Relaxed structures: R-3m CaCN2(01-12) on Pnma Sb2S3(100)

2 cells of CaCN2(01-12) on 1 of Sb2S3(100), with [2-1-10] along [010]; the film is strained by +4.7% and +4.3% in the plane and −1.9% along its normal. The learned potential PET-MAD placed the film on the substrate, for up to three pairs of terminations. DFT then relaxed up to 6 Å on each side of the interface, with the rest of the substrate held and the rest of the film rigid, and the same atoms of each slab alone.

The interface (14 C, 14 Ca, 28 N, 24 S and 16 Sb atoms), relaxed in r2SCAN+rVV10:
96
Lattice="3.8389 0 0 0 11.2201 0 0 0 56" pbc="T T F"
S 0.951 2.081 7.214
Sb 2.872 0.428 7.903
S 2.871 4.945 7.955
S 0.956 9.772 9.03
Sb 0.952 3.829 9.142
Sb 2.875 7.598 9.891
S 2.874 1.307 10.174
S 0.954 6.249 10.925
Sb 0.949 10.801 11.266
S 2.873 9.023 11.942
S 0.96 3.47 12.944
Sb 2.879 5.224 13.597
S 2.879 0.681 13.868
S 0.96 6.979 14.717
Sb 0.96 1.948 14.962
Sb 2.879 9.272 15.617
S 2.879 4.241 15.862
S 0.96 10.539 16.711
Sb 0.96 5.997 16.983
S 2.879 7.751 17.635
S 0.96 2.14 18.666
Sb 2.879 0.387 19.318
S 2.879 4.929 19.59
S 0.96 9.851 20.438
Sb 0.96 3.662 20.683
Sb 2.879 7.558 21.339
S 2.879 1.369 21.584
S 0.96 6.291 22.432
Sb 0.96 10.834 22.704
S 2.879 9.08 23.357
S 0.964 3.45 24.373
Sb 2.886 5.252 25.052
S 2.883 0.666 25.35
S 0.964 6.982 26.09
Sb 0.963 2.022 26.404
Sb 2.883 9.461 27.006
S 2.884 4.182 27.286
S 0.963 10.557 28.236
Sb 0.966 6.095 28.418
S 2.885 7.784 29.029
N 0.978 5.526 31.275
Ca 2.898 3.943 31.629
C 0.977 6.717 31.605
Ca 2.898 9.582 31.601
N 0.979 11.125 31.568
C 0.979 1.121 31.653
N 0.979 2.363 31.786
N 0.977 7.908 31.914
N 2.898 3.981 34.005
N 2.898 9.588 34.034
Ca 0.979 2.332 34.308
Ca 0.979 7.991 34.338
C 2.898 5.16 34.369
C 2.898 10.77 34.377
N 2.899 0.735 34.719
N 2.899 6.338 34.724
N 0.98 2.578 36.707
N 0.98 8.188 36.707
Ca 2.898 0.912 37.177
C 0.981 3.715 37.178
Ca 2.898 6.522 37.177
C 0.981 9.325 37.178
N 0.984 4.851 37.649
N 0.984 10.461 37.649
N 2.899 1.274 39.572
N 2.899 6.884 39.572
C 2.9 2.411 40.042
Ca 0.979 5.219 40.041
C 2.9 8.021 40.042
Ca 0.979 10.829 40.041
N 2.903 3.547 40.513
N 2.903 9.157 40.513
N 0.98 5.581 42.436
N 0.98 11.191 42.436
C 0.981 1.107 42.907
Ca 2.898 3.915 42.906
C 0.981 6.718 42.907
Ca 2.898 9.525 42.906
N 0.984 2.244 43.378
N 0.984 7.854 43.378
N 2.897 4.112 45.374
N 2.897 9.722 45.374
C 2.895 5.292 45.726
C 2.895 10.902 45.726
Ca 0.977 2.489 45.8
Ca 0.977 8.099 45.8
N 2.897 0.861 46.076
N 2.897 6.471 46.076
N 0.977 2.51 48.315
N 0.977 8.121 48.315
Ca 2.895 0.86 48.474
Ca 2.895 6.47 48.474
C 0.975 3.733 48.55
C 0.975 9.343 48.55
N 0.973 4.94 48.743
N 0.973 10.55 48.743

The strained slab of R-3m CaCN2(01-12) alone (14 C, 14 Ca and 28 N atoms), relaxed in r2SCAN+rVV10:
56
Lattice="3.8389 0 0 0 11.2201 0 0 0 30.72" pbc="T T F"
N 0.98 5.549 6.726
N 0.98 11.159 6.726
C 0.98 1.15 6.904
C 0.98 6.76 6.904
Ca 2.9 4.027 6.967
Ca 2.9 9.637 6.967
N 0.981 2.377 7.117
N 0.981 7.987 7.117
N 2.901 4 9.355
N 2.901 9.61 9.355
Ca 0.982 2.372 9.622
Ca 0.982 7.982 9.622
C 2.902 5.183 9.7
C 2.902 10.793 9.7
N 2.902 0.758 10.036
N 2.902 6.368 10.036
N 0.985 2.617 12.024
N 0.985 8.227 12.024
Ca 2.904 0.951 12.493
C 0.987 3.754 12.494
Ca 2.904 6.561 12.493
C 0.987 9.364 12.494
N 0.989 4.89 12.965
N 0.989 10.5 12.965
N 2.905 1.313 14.888
N 2.905 6.923 14.888
C 2.906 2.45 15.359
Ca 0.984 5.258 15.358
C 2.906 8.06 15.359
Ca 0.984 10.868 15.358
N 2.909 3.586 15.83
N 2.909 9.196 15.83
N 0.985 0.01 17.753
N 0.985 5.62 17.753
C 0.987 1.146 18.223
Ca 2.904 3.954 18.222
C 0.987 6.756 18.223
Ca 2.904 9.564 18.222
N 0.989 2.283 18.694
N 0.989 7.893 18.694
N 2.902 4.151 20.69
N 2.902 9.761 20.69
C 2.901 5.33 21.043
C 2.901 10.941 21.043
Ca 0.983 2.528 21.117
Ca 0.983 8.138 21.117
N 2.903 0.899 21.392
N 2.903 6.51 21.392
N 0.983 2.55 23.632
N 0.983 8.16 23.632
Ca 2.9 0.899 23.791
Ca 2.9 6.509 23.791
C 0.981 3.772 23.867
C 0.981 9.382 23.867
N 0.979 4.979 24.06
N 0.979 10.589 24.06
